Relaxed structures from a DFT study of these cases:
- the reaction InCl3* + PEt3(g) → InCl3(PEt3)* at a top In atom (originally bonded to 5 O) on bare bixbyite In2O3(111)
- the reaction InCl3(PEt3)* + 3 H* (on O) → In vacancy holding 3 H + InCl3(PEt3)(g) at a top In atom (originally bonded to 5 O) on bare bixbyite In2O3(111)
- the reaction In* + 3 HCl(g) + PEt3(g) → In vacancy holding 3 H + InCl3(PEt3)(g) at a top In atom (originally bonded to 5 O) on bare bixbyite In2O3(111)
- the etch reaction 1/2 In2O3(s) + 3 HCl(g) + PEt3(g) → InCl3(PEt3)(g) + 1.5 H2O(g) of bulk In2O3 (Ia-3)
- a top In atom (originally bonded to 5 O) carrying 3 Cl (the surface has 3 H on its O atoms) on bare bixbyite In2O3(111)
- a top In atom (originally bonded to 5 O) carrying 3 Cl and 1 PEt3 (the surface has 3 H on its O atoms) on bare bixbyite In2O3(111)

They can include metastable forms and reference structures, such as a clean host or a free molecule. Learned potentials proposed many of the starting structures, and made any amorphous part.

A slab (C6Cl3H18In48O72P), relaxed in r2SCAN+rVV10 with the first 40 atoms held:
148
Lattice="14.3236 0 0 -7.1618 12.4046 0 0 0 27.5" pbc="T T F"
O -0.072 6.263 6
O 1.769 9.211 6
O -1.705 9.331 6
O 3.417 6.011 6.369
O -3.668 6.436 6.37
O 0.243 12.359 6.369
O 10.505 0.03 6.508
O 8.788 2.981 6.468
O 1.933 3.287 6.508
O 5.347 3.3 6.468
O 7.343 6.12 6.468
O 9.039 9.083 6.508
In -0.003 8.268 6.784
In 6.966 1.944 6.857
In 9.152 5.06 6.857
In 5.36 5.396 6.857
In -1.804 5.543 6.966
In 3.259 8.071 6.965
In -1.463 11.191 6.966
In 10.611 2.016 7.104
In 3.6 2.203 7.105
In 1.517 5.307 7.093
In 7.267 8.181 7.105
In -3.327 8.433 7.094
In 1.802 11.065 7.093
In 0.326 2.225 7.333
In -5.4 11.005 7.333
In 5.066 11.575 7.333
O 1.904 0.682 7.372
O 12.775 1.308 7.37
O 6.798 10.41 7.373
O 5.116 0.781 7.595
O 11.085 4.04 7.595
O 5.277 7.579 7.595
O -0.346 4.232 7.854
O 3.665 9.989 7.854
O -3.326 10.585 7.854
O 1.596 7.308 8.069
O -1.633 7.364 8.07
O 0.03 10.133 8.069
O 7.192 2.216 8.97
O 5.436 5.017 8.999
O 8.807 5.169 8.95
O 10.512 1.828 9.225
O 7.479 8.206 9.231
O 3.534 2.393 9.264
O -3.925 8.297 9.343
O 1.974 11.642 9.343
O 1.924 4.861 9.373
O 0.308 1.992 9.469
O -5.601 11.151 9.467
O 5.278 11.684 9.464
In 2.048 0.843 9.824
In 5.373 1.235 9.756
In 10.522 3.992 9.758
In 5.583 7.124 9.765
In 6.844 10.223 9.827
In 12.571 1.357 9.85
In -0.017 4.144 9.97
In 7.184 4.162 9.975
In -3.599 10.329 9.955
In 3.576 10.348 9.979
In 1.73 6.911 10.11
In -2.057 7.45 10.109
In 0.311 10.443 10.115
In 8.721 1.152 10.173
In 8.969 6.991 10.173
In 3.761 4.272 10.28
O -1.599 9.539 10.446
O -0.318 6.295 10.478
O 1.902 8.985 10.474
O -1.946 3.403 10.572
O 5.182 9.033 10.584
O -3.259 12.37 10.576
O 6.847 0.055 10.741
O 10.846 5.895 10.701
O 3.787 6.452 10.73
O 8.854 3.259 11.007
O 7.094 6.091 10.995
O 5.573 3.077 11.069
O 1.662 0.948 11.878
O 12.708 0.955 11.894
O 7.123 10.574 11.869
H 5.705 2.966 12.027
O 0.279 4.057 12.088
O -3.856 10.096 12.076
O 3.492 10.692 12.1
O 9.127 0.749 12.223
O 9.218 7.535 12.319
O 3.147 4.238 12.353
O 0.33 10.196 12.449
In -0.362 6.06 12.615
O 1.494 6.989 12.609
O -1.934 7.603 12.568
In 2.097 9.12 12.625
In -1.784 9.681 12.578
In 10.721 6.085 12.828
In 3.579 6.241 12.849
In -3.846 12.212 12.798
In -1.543 2.968 12.858
In 5.343 9.617 12.865
In 0.076 12.354 12.894
In 1.748 2.786 12.977
In 8.609 9.523 12.973
In 11.032 0.19 13.055
In 9.016 2.88 13.127
In 7.433 6.42 13.068
In -0.014 0.024 13.157
O 8.975 5.007 13.437
O 3.799 8.235 13.432
O -1.871 11.612 13.411
O -1.956 4.999 13.455
O 5.526 5.627 13.52
O 7.059 2.028 13.576
O 10.935 2.264 13.612
O 6.943 8.379 13.608
O 3.362 1.68 13.874
O 0.05 2.019 13.949
H 4.137 2.233 14.034
O -5.454 11.365 13.955
O 5.403 11.46 13.964
H 5.466 4.958 14.225
Cl 1.384 11.896 15.07
H -2.773 11.571 15.541
In 6.801 1.955 15.606
H 3.544 0.637 15.934
Cl 5.002 3.649 15.872
Cl 8.805 3.048 16.255
C -3.124 12.174 16.384
H -4.949 11.115 16.663
H -0.426 10.792 16.856
P 5.544 0.391 17.183
C -4.09 11.399 17.275
H -3.644 10.491 17.682
C -0.675 11.352 17.761
H 1.22 12.397 18.003
H -4.457 12.004 18.105
H 4.12 1.9 18.314
H 6.284 3.12 18.417
H -1.359 10.739 18.357
C 0.592 11.688 18.544
C 5.02 1.369 18.635
H 1.18 10.783 18.699
C 6.054 2.361 19.164
H 4.718 0.653 19.407
H 6.986 1.877 19.452
H 0.357 12.104 19.524
H 5.656 2.873 20.041

A slab (C6Cl3H18In48O72P), relaxed in r2SCAN+rVV10 with the first 40 atoms held:
148
Lattice="14.3236 0 0 -7.1618 12.4046 0 0 0 27.5" pbc="T T F"
O -0.072 6.263 6
O 1.769 9.211 6
O -1.705 9.331 6
O 3.417 6.011 6.369
O -3.668 6.436 6.37
O 0.243 12.359 6.369
O 10.505 0.03 6.508
O 8.788 2.981 6.468
O 1.933 3.287 6.508
O 5.347 3.3 6.468
O 7.343 6.12 6.468
O 9.039 9.083 6.508
In -0.003 8.268 6.784
In 6.966 1.944 6.857
In 9.152 5.06 6.857
In 5.36 5.396 6.857
In -1.804 5.543 6.966
In 3.259 8.071 6.965
In -1.463 11.191 6.966
In 10.611 2.016 7.104
In 3.6 2.203 7.105
In 1.517 5.307 7.093
In 7.267 8.181 7.105
In -3.327 8.433 7.094
In 1.802 11.065 7.093
In 0.326 2.225 7.333
In -5.4 11.005 7.333
In 5.066 11.575 7.333
O 1.904 0.682 7.372
O 12.775 1.308 7.37
O 6.798 10.41 7.373
O 5.116 0.781 7.595
O 11.085 4.04 7.595
O 5.277 7.579 7.595
O -0.346 4.232 7.854
O 3.665 9.989 7.854
O -3.326 10.585 7.854
O 1.596 7.308 8.069
O -1.633 7.364 8.07
O 0.03 10.133 8.069
O 7.206 2.209 8.967
O 5.435 5.014 9.001
O 8.807 5.159 8.953
O 10.508 1.824 9.234
O 7.478 8.21 9.231
O 3.537 2.398 9.262
O -3.927 8.291 9.336
O 1.927 4.859 9.376
O 1.976 11.646 9.359
O 0.31 1.995 9.466
O -5.605 11.153 9.465
O 5.277 11.686 9.464
In 2.05 0.846 9.813
In 5.38 1.239 9.75
In 12.574 1.363 9.838
In 10.515 3.983 9.768
In 5.584 7.123 9.764
In 6.843 10.224 9.828
In -3.602 10.326 9.947
In -0.014 4.146 9.97
In 7.184 4.153 9.978
In 3.576 10.347 9.978
In 1.731 6.909 10.109
In -2.059 7.445 10.106
In 0.309 10.442 10.117
In 8.72 1.15 10.209
In 8.968 6.988 10.168
In 3.768 4.269 10.285
O -1.602 9.535 10.44
O -0.318 6.294 10.479
O 1.903 8.984 10.471
O -1.944 3.405 10.568
O 5.182 9.034 10.588
O -3.262 12.371 10.557
O 6.848 0.052 10.736
O 10.843 5.891 10.699
O 3.787 6.451 10.73
O 8.848 3.241 11.03
O 7.098 6.092 10.986
O 5.585 3.061 11.069
O 1.662 0.961 11.871
O 12.727 0.966 11.885
O 7.119 10.585 11.871
H 5.836 2.888 12.004
O 0.28 4.055 12.091
O -3.874 10.093 12.058
O 3.484 10.705 12.099
O 9.085 0.744 12.303
O 9.217 7.543 12.312
O 3.148 4.232 12.356
O 0.323 10.195 12.451
In -0.362 6.061 12.614
O 1.496 6.986 12.605
O -1.94 7.598 12.56
In 2.089 9.12 12.619
In -1.798 9.672 12.568
In 10.716 6.081 12.824
In 3.579 6.247 12.845
In -3.854 12.22 12.767
In -1.54 2.979 12.853
In 5.339 9.625 12.867
In 0.019 12.357 12.898
In 11.046 0.213 13.022
In 1.752 2.786 12.984
In 8.607 9.533 12.969
In 7.434 6.436 13.057
In -0.013 0.03 13.153
In 8.962 2.88 13.179
O 6.882 2.075 13.435
O 8.97 5.02 13.425
O 3.792 8.246 13.429
O -1.912 11.601 13.361
H 4.21 2.304 13.531
O -1.953 5.005 13.459
O 5.53 5.633 13.469
O 10.928 2.279 13.576
O 6.945 8.395 13.613
O 3.495 1.726 13.832
O 0.062 2.023 13.959
O -5.447 11.387 13.952
O 5.395 11.476 13.957
H 5.464 5.087 14.277
Cl 0.895 11.934 15.247
In 6.436 2.033 15.44
H -3.658 11.896 15.624
H -2.168 10.98 15.665
Cl 8.611 2.976 15.978
Cl 5.062 4.007 15.991
H 2.795 2.171 16.197
C -2.898 11.488 16.297
H -4.155 9.819 16.785
H 2.04 0.764 16.938
P 5.121 0.505 17.034
C 2.574 1.691 17.149
C -3.55 10.557 17.316
H 1.905 2.34 17.715
H -0.265 11.52 17.786
H -2.815 10.022 17.917
C 3.851 1.447 17.951
H -4.222 11.093 17.988
H 7.788 1.407 18.212
H 4.307 2.395 18.244
C -0.892 12.259 18.292
H 3.645 0.884 18.867
C 7.126 0.937 18.941
H -1.5 11.734 19.035
H 6.517 1.716 19.402
H 7.752 0.5 19.72

A slab (C6Cl3H18In48O72P), relaxed in r2SCAN+rVV10 with the first 40 atoms held:
148
Lattice="14.3236 0 0 -7.1618 12.4046 0 0 0 27.5" pbc="T T F"
O -0.072 6.263 6
O 1.769 9.211 6
O -1.705 9.331 6
O 3.417 6.011 6.369
O -3.668 6.436 6.37
O 0.243 12.359 6.369
O 10.505 0.03 6.508
O 8.788 2.981 6.468
O 1.933 3.287 6.508
O 5.347 3.3 6.468
O 7.343 6.12 6.468
O 9.039 9.083 6.508
In -0.003 8.268 6.784
In 6.966 1.944 6.857
In 9.152 5.06 6.857
In 5.36 5.396 6.857
In -1.804 5.543 6.966
In 3.259 8.071 6.965
In -1.463 11.191 6.966
In 10.611 2.016 7.104
In 3.6 2.203 7.105
In 1.517 5.307 7.093
In 7.267 8.181 7.105
In -3.327 8.433 7.094
In 1.802 11.065 7.093
In 0.326 2.225 7.333
In -5.4 11.005 7.333
In 5.066 11.575 7.333
O 1.904 0.682 7.372
O 12.775 1.308 7.37
O 6.798 10.41 7.373
O 5.116 0.781 7.595
O 11.085 4.04 7.595
O 5.277 7.579 7.595
O -0.346 4.232 7.854
O 3.665 9.989 7.854
O -3.326 10.585 7.854
O 1.596 7.308 8.069
O -1.633 7.364 8.07
O 0.03 10.133 8.069
O 7.274 2.174 8.934
O 5.461 5.067 8.961
O 8.793 5.146 8.963
O 10.53 1.808 9.229
O 3.459 2.374 9.231
O 7.484 8.197 9.235
O 1.953 4.857 9.359
O -3.907 8.297 9.383
O 1.986 11.64 9.357
O 0.299 1.985 9.468
O -5.594 11.162 9.48
O 5.283 11.685 9.475
In 10.517 3.998 9.731
In 5.352 1.328 9.776
In 12.584 1.364 9.804
In 5.572 7.111 9.78
In 6.851 10.209 9.801
In 2.042 0.859 9.86
In 0.03 4.133 9.973
In 7.138 4.113 9.997
In -3.582 10.342 9.97
In 3.578 10.328 9.965
In 1.758 6.886 10.128
In -2.034 7.422 10.121
In 0.308 10.437 10.089
In 8.723 1.138 10.157
In 8.965 6.972 10.176
In 3.858 4.245 10.26
O -1.955 3.403 10.549
O -0.331 6.235 10.514
O 1.868 9.013 10.463
O -1.568 9.523 10.499
O 5.186 9.041 10.581
O -3.27 12.389 10.624
O 6.83 0.028 10.681
O 10.839 5.885 10.72
O 3.804 6.471 10.772
O 5.595 3.061 10.985
O 8.895 3.21 10.981
O 7.109 6.079 11.01
O 7.133 10.529 11.85
O 1.601 1.018 11.94
O 12.758 0.998 11.892
O 0.233 3.936 12.117
O -3.844 10.092 12.102
O 3.491 10.689 12.085
O 3.128 4.24 12.196
O 9.057 0.691 12.339
O 9.211 7.503 12.353
O 1.473 7.027 12.454
O -1.903 7.579 12.633
In 2.083 9.103 12.597
In -1.78 9.658 12.622
In -0.302 5.995 12.684
O 0.341 10.259 12.654
In 7.074 0.021 12.771
In -1.626 3.01 12.752
In 10.729 6.1 12.842
In 5.327 9.555 12.847
In -3.882 12.243 12.811
H 6.357 2.562 12.909
In 3.48 6.16 12.949
In 11.071 0.179 12.96
In 9.006 2.895 13.05
In 8.618 9.484 12.973
In 1.845 2.897 13.071
In 7.391 6.382 13.078
In 7.162 12.351 13.066
O 3.763 8.219 13.435
O -1.906 11.624 13.437
O 7.021 2.094 13.462
O -1.971 4.977 13.465
O 8.974 4.978 13.483
O 10.906 2.233 13.608
O 5.488 5.632 13.616
O 6.936 8.359 13.605
O 3.376 1.673 13.909
O -5.484 11.343 13.947
O 5.405 11.453 13.919
O -0.005 1.972 14.059
H 5.462 4.958 14.315
Cl 1.821 4.94 14.841
H 0.021 1.989 15.026
H -0.676 11.482 15.301
H -2.44 9.912 15.733
H -3.954 10.838 15.729
H 7.346 0.522 15.838
In 3.911 1.901 15.818
C -0.302 12.007 16.187
Cl 5.313 3.786 16.29
C -3.267 10.263 16.356
H 1.491 10.819 16.368
H -3.806 9.387 16.721
C 0.657 11.138 16.996
P 5.353 0.156 17.056
Cl 1.891 1.754 17.093
H 0.169 10.236 17.368
C -2.759 11.082 17.54
H 1.077 11.676 17.845
H -3.603 11.453 18.127
H -2.134 10.482 18.209
H 6.667 1.677 18.313
C 5.931 0.924 18.608
H 4.345 2.381 18.906
H 6.458 0.152 19.177
C 4.822 1.56 19.441
H 4.046 0.842 19.709
H 5.241 1.961 20.364

A slab (C6Cl3H18In48O72P), relaxed in r2SCAN+rVV10 with the first 40 atoms held:
148
Lattice="14.3236 0 0 -7.1618 12.4046 0 0 0 27.5" pbc="T T F"
O -0.072 6.263 6
O 1.769 9.211 6
O -1.705 9.331 6
O 3.417 6.011 6.369
O -3.668 6.436 6.37
O 0.243 12.359 6.369
O 10.505 0.03 6.508
O 8.788 2.981 6.468
O 1.933 3.287 6.508
O 5.347 3.3 6.468
O 7.343 6.12 6.468
O 9.039 9.083 6.508
In -0.003 8.268 6.784
In 6.966 1.944 6.857
In 9.152 5.06 6.857
In 5.36 5.396 6.857
In -1.804 5.543 6.966
In 3.259 8.071 6.965
In -1.463 11.191 6.966
In 10.611 2.016 7.104
In 3.6 2.203 7.105
In 1.517 5.307 7.093
In 7.267 8.181 7.105
In -3.327 8.433 7.094
In 1.802 11.065 7.093
In 0.326 2.225 7.333
In -5.4 11.005 7.333
In 5.066 11.575 7.333
O 1.904 0.682 7.372
O 12.775 1.308 7.37
O 6.798 10.41 7.373
O 5.116 0.781 7.595
O 11.085 4.04 7.595
O 5.277 7.579 7.595
O -0.346 4.232 7.854
O 3.665 9.989 7.854
O -3.326 10.585 7.854
O 1.596 7.308 8.069
O -1.633 7.364 8.07
O 0.03 10.133 8.069
O 7.275 2.166 8.941
O 5.461 5.074 8.955
O 8.798 5.134 8.962
O 10.525 1.813 9.23
O 3.452 2.372 9.23
O 7.49 8.198 9.233
O 1.949 4.858 9.368
O -3.896 8.292 9.384
O 1.981 11.648 9.351
O 0.295 1.982 9.462
O -5.594 11.157 9.479
O 5.281 11.68 9.475
In 10.512 3.991 9.741
In 2.039 0.856 9.844
In 5.357 1.335 9.791
In 12.582 1.361 9.8
In 5.574 7.107 9.775
In 6.851 10.204 9.798
In 0.023 4.132 9.972
In 7.138 4.111 9.996
In -3.576 10.334 9.966
In 3.573 10.33 9.963
In 1.742 6.897 10.126
In -2.021 7.416 10.129
In 0.302 10.461 10.087
In 8.725 1.142 10.172
In 8.973 6.967 10.169
In 3.843 4.248 10.258
O -0.331 6.224 10.534
O 1.857 9.033 10.464
O -1.555 9.522 10.51
O -1.957 3.395 10.552
O 5.184 9.036 10.581
O -3.267 12.382 10.606
O 6.83 0.04 10.739
O 10.843 5.884 10.717
O 3.795 6.468 10.756
O 5.57 3.094 10.959
O 8.884 3.217 11.021
O 7.125 6.08 10.992
O 1.61 1.011 11.926
O 12.778 0.979 11.881
O 7.147 10.506 11.851
O 0.256 3.912 12.099
O -3.838 10.082 12.094
O 3.499 10.679 12.089
O 9.088 0.698 12.294
O 3.174 4.226 12.253
O 1.489 7.044 12.415
O 9.218 7.493 12.355
In 2.09 9.108 12.6
In -1.77 9.653 12.633
In -1.599 2.996 12.748
In -0.263 5.97 12.726
O -1.882 7.572 12.651
O 0.35 10.251 12.723
In 10.749 6.096 12.84
In 5.337 9.544 12.842
In -3.875 12.231 12.765
In -0.04 12.403 12.841
In 3.478 6.187 12.923
In 11.091 0.169 12.955
In 8.622 9.461 12.971
In 1.854 2.884 13.088
In 9.068 2.881 13.096
In 7.397 6.357 13.063
In 7.178 12.337 13.059
H 5.434 4.586 13.189
O -1.907 11.629 13.441
O -1.963 4.96 13.457
O 8.991 4.971 13.494
O 5.487 5.506 13.498
O 3.772 8.215 13.452
O 10.962 2.207 13.626
O 6.932 8.323 13.609
O 7.384 1.838 13.927
O 5.425 11.435 13.911
O 3.321 1.603 13.964
O -5.465 11.324 13.95
O 0.009 1.954 14.051
H 6.724 2.217 14.53
Cl 1.559 5.036 14.775
H -3.715 9.964 14.902
H 0.03 1.976 15.02
H -0.954 11.116 15.391
H -2.325 8.995 15.471
H -3.968 8.414 15.73
C -3.347 9.313 15.699
In 3.619 1.309 15.916
Cl 5.512 2.678 16.52
C -0.831 11.322 16.459
H -0.315 12.285 16.53
H 0.91 10.074 16.686
Cl 1.573 1.784 17.045
C -3.427 10.045 17.035
H -0.583 9.257 17.129
P -2.522 11.632 17.068
C -0.059 10.214 17.169
H -4.469 10.277 17.272
H -3.036 9.427 17.85
H 0.133 10.451 18.216
C -2.347 12.057 18.835
H 5.361 0.601 18.859
H 2.832 0.506 19.133
H -1.704 11.297 19.289
H -4.203 11.214 19.603
C -3.672 12.167 19.584
H 3.675 0.057 20.617

A slab (C6Cl3H18In48O72P), relaxed in r2SCAN+rVV10 with the first 40 atoms held:
148
Lattice="14.3236 0 0 -7.1618 12.4046 0 0 0 27.5" pbc="T T F"
O -0.072 6.263 6
O 1.769 9.211 6
O -1.705 9.331 6
O 3.417 6.011 6.369
O -3.668 6.436 6.37
O 0.243 12.359 6.369
O 10.505 0.03 6.508
O 8.788 2.981 6.468
O 1.933 3.287 6.508
O 5.347 3.3 6.468
O 7.343 6.12 6.468
O 9.039 9.083 6.508
In -0.003 8.268 6.784
In 6.966 1.944 6.857
In 9.152 5.06 6.857
In 5.36 5.396 6.857
In -1.804 5.543 6.966
In 3.259 8.071 6.965
In -1.463 11.191 6.966
In 10.611 2.016 7.104
In 3.6 2.203 7.105
In 1.517 5.307 7.093
In 7.267 8.181 7.105
In -3.327 8.433 7.094
In 1.802 11.065 7.093
In 0.326 2.225 7.333
In -5.4 11.005 7.333
In 5.066 11.575 7.333
O 1.904 0.682 7.372
O 12.775 1.308 7.37
O 6.798 10.41 7.373
O 5.116 0.781 7.595
O 11.085 4.04 7.595
O 5.277 7.579 7.595
O -0.346 4.232 7.854
O 3.665 9.989 7.854
O -3.326 10.585 7.854
O 1.596 7.308 8.069
O -1.633 7.364 8.07
O 0.03 10.133 8.069
O 7.244 2.185 8.945
O 8.783 5.152 8.949
O 5.435 5.06 8.972
O 10.527 1.808 9.224
O 3.481 2.384 9.245
O 7.475 8.207 9.237
O 1.963 4.842 9.406
O -3.925 8.287 9.35
O 1.974 11.627 9.368
O 0.302 1.986 9.465
O -5.596 11.154 9.471
O 5.28 11.673 9.478
In 10.526 3.99 9.739
In 2.054 0.844 9.798
In 5.367 1.329 9.786
In 12.578 1.359 9.827
In 5.583 7.116 9.764
In 6.854 10.215 9.85
In -3.588 10.331 9.944
In 0.006 4.135 9.968
In 7.137 4.131 9.975
In 3.568 10.322 9.989
In 1.749 6.894 10.111
In -2.059 7.415 10.106
In 0.296 10.442 10.12
In 8.725 1.141 10.158
In 8.96 6.973 10.168
In 3.827 4.236 10.326
O -0.3 6.265 10.462
O 1.877 8.978 10.506
O -1.599 9.531 10.452
O -1.941 3.399 10.574
O 5.179 9.027 10.604
O -3.242 12.383 10.605
O 6.831 0.067 10.738
O 10.817 5.869 10.707
O 3.798 6.442 10.758
O 5.57 3.1 11.029
O 8.881 3.233 10.96
O 7.096 6.08 11.005
O 1.633 0.966 11.855
O 12.715 0.968 11.887
O 7.149 10.528 11.901
O 0.282 4.039 12.097
O -3.851 10.117 12.057
O 3.466 10.679 12.121
O 9.114 0.729 12.286
O 9.207 7.522 12.329
O 3.164 4.242 12.439
O -1.939 7.524 12.424
H 6.434 2.583 12.468
O 0.287 10.269 12.47
In -0.358 6.04 12.608
O 1.484 6.99 12.606
In -1.824 9.575 12.578
In 2.037 9.117 12.665
In -3.904 12.2 12.74
In 7.184 0.037 12.841
In 10.716 6.091 12.843
In -1.54 2.974 12.856
In 3.564 6.267 12.867
In 5.344 9.594 12.868
In 11.061 0.188 13.002
In 1.759 2.781 12.978
In 9.024 2.902 13.031
In 14.301 0.014 13.125
In 7.415 6.412 13.068
In 8.656 9.488 13.066
O 6.954 2.195 13.226
H 5.474 4.636 13.329
O -1.961 4.988 13.464
O 8.966 4.988 13.479
O 3.776 8.25 13.46
O -1.88 11.557 13.537
H 4.271 2.166 13.607
O 10.913 2.258 13.628
O 5.504 5.571 13.584
O 6.937 8.356 13.653
O 3.477 1.659 13.826
O -5.479 11.4 13.943
O 0.065 2.008 13.963
O 5.397 11.46 13.957
Cl -3.377 9.086 15.067
Cl 0.008 8.935 15.415
Cl 0.631 12.356 15.4
In -1.467 10.857 15.475
H 2.98 0.85 15.804
H 5.743 1.909 16.011
H -4.857 11.683 16.057
C 2.741 0.13 16.593
H 4.271 2.59 16.708
C 5.264 2.208 16.945
H 0.874 1.044 17.083
P -2.832 12.005 17.266
H 5.849 3.026 17.367
C 1.773 0.724 17.613
C 5.198 1.053 17.944
H 2.188 1.599 18.118
H 6.203 0.729 18.226
H -3.813 10.074 18.21
H -1.361 9.563 18.299
H -5.688 12.402 18.369
C -3.114 10.813 18.612
H 4.679 1.348 18.862
C -1.832 10.142 19.097
H -3.624 11.341 19.423
H -1.105 10.87 19.462
H -2.052 9.454 19.913

A slab (C6Cl3H18In48O72P), relaxed in r2SCAN+rVV10 with the first 40 atoms held:
148
Lattice="14.3236 0 0 -7.1618 12.4046 0 0 0 27.5" pbc="T T F"
O -0.072 6.263 6
O 1.769 9.211 6
O -1.705 9.331 6
O 3.417 6.011 6.369
O -3.668 6.436 6.37
O 0.243 12.359 6.369
O 10.505 0.03 6.508
O 8.788 2.981 6.468
O 1.933 3.287 6.508
O 5.347 3.3 6.468
O 7.343 6.12 6.468
O 9.039 9.083 6.508
In -0.003 8.268 6.784
In 6.966 1.944 6.857
In 9.152 5.06 6.857
In 5.36 5.396 6.857
In -1.804 5.543 6.966
In 3.259 8.071 6.965
In -1.463 11.191 6.966
In 10.611 2.016 7.104
In 3.6 2.203 7.105
In 1.517 5.307 7.093
In 7.267 8.181 7.105
In -3.327 8.433 7.094
In 1.802 11.065 7.093
In 0.326 2.225 7.333
In -5.4 11.005 7.333
In 5.066 11.575 7.333
O 1.904 0.682 7.372
O 12.775 1.308 7.37
O 6.798 10.41 7.373
O 5.116 0.781 7.595
O 11.085 4.04 7.595
O 5.277 7.579 7.595
O -0.346 4.232 7.854
O 3.665 9.989 7.854
O -3.326 10.585 7.854
O 1.596 7.308 8.069
O -1.633 7.364 8.07
O 0.03 10.133 8.069
O 7.244 2.185 8.945
O 8.784 5.152 8.949
O 5.435 5.06 8.972
O 10.527 1.808 9.224
O 3.48 2.384 9.245
O 7.475 8.206 9.237
O 1.962 4.842 9.406
O -3.925 8.287 9.35
O 1.974 11.628 9.368
O 0.301 1.987 9.464
O -5.596 11.154 9.471
O 5.281 11.672 9.478
In 10.526 3.99 9.739
In 2.054 0.844 9.798
In 5.367 1.328 9.787
In 12.579 1.359 9.827
In 5.583 7.116 9.764
In 6.854 10.215 9.851
In -3.589 10.33 9.945
In 0.006 4.135 9.968
In 7.137 4.13 9.976
In 3.569 10.322 9.989
In 1.749 6.893 10.111
In -2.059 7.414 10.106
In 0.297 10.443 10.119
In 8.725 1.14 10.159
In 8.96 6.972 10.168
In 3.827 4.236 10.326
O -0.3 6.266 10.462
O 1.877 8.979 10.505
O -1.598 9.531 10.451
O -1.941 3.399 10.576
O 5.18 9.027 10.604
O -3.241 12.382 10.605
O 6.831 0.067 10.739
O 10.817 5.869 10.708
O 3.797 6.443 10.757
O 5.569 3.1 11.029
O 8.881 3.232 10.96
O 7.096 6.079 11.004
O 1.633 0.967 11.854
O 12.715 0.968 11.886
O 7.15 10.528 11.902
O 0.283 4.04 12.098
O -3.851 10.117 12.057
O 3.467 10.679 12.12
O 9.113 0.728 12.289
O 9.207 7.521 12.329
O 3.164 4.244 12.439
O -1.939 7.525 12.425
H 6.435 2.581 12.471
O 0.287 10.269 12.471
In -0.358 6.041 12.609
O 1.485 6.991 12.606
In -1.822 9.576 12.576
In 2.038 9.118 12.664
In -3.905 12.201 12.738
In 7.183 0.035 12.843
In 10.716 6.091 12.844
In -1.54 2.974 12.855
In 3.563 6.268 12.868
In 5.346 9.594 12.868
In 11.061 0.188 13.002
In 1.759 2.782 12.979
In 9.025 2.902 13.032
In 14.301 0.014 13.125
In 7.416 6.412 13.068
In 8.657 9.487 13.069
O 6.955 2.193 13.229
H 5.473 4.637 13.328
O -1.961 4.988 13.465
O 8.967 4.987 13.481
O 3.777 8.25 13.461
O -1.882 11.555 13.536
H 4.273 2.168 13.601
O 10.914 2.258 13.628
O 5.504 5.572 13.584
O 6.938 8.356 13.654
O 3.479 1.661 13.822
O -5.479 11.402 13.943
O 0.066 2.008 13.965
O 5.397 11.46 13.956
Cl -3.394 9.082 15.068
Cl -0.009 8.929 15.41
Cl 0.619 12.348 15.407
In -1.48 10.854 15.476
H 2.987 0.885 15.814
H 5.746 1.904 16.049
H -4.868 11.719 16.027
C 2.732 0.15 16.586
H 4.283 2.594 16.756
C 5.271 2.196 16.987
H 0.875 1.086 17.076
P -2.853 11.997 17.265
H 5.867 2.998 17.422
C 1.759 0.731 17.609
C 5.188 1.026 17.969
H 2.184 1.579 18.151
H -3.882 10.08 18.185
H 6.188 0.688 18.252
H -1.458 9.485 18.261
H -5.728 12.389 18.335
C -3.162 10.794 18.594
H 4.667 1.314 18.889
C -1.896 10.082 19.064
H -1.139 10.784 19.416
H -3.654 11.324 19.414
H -2.128 9.404 19.885
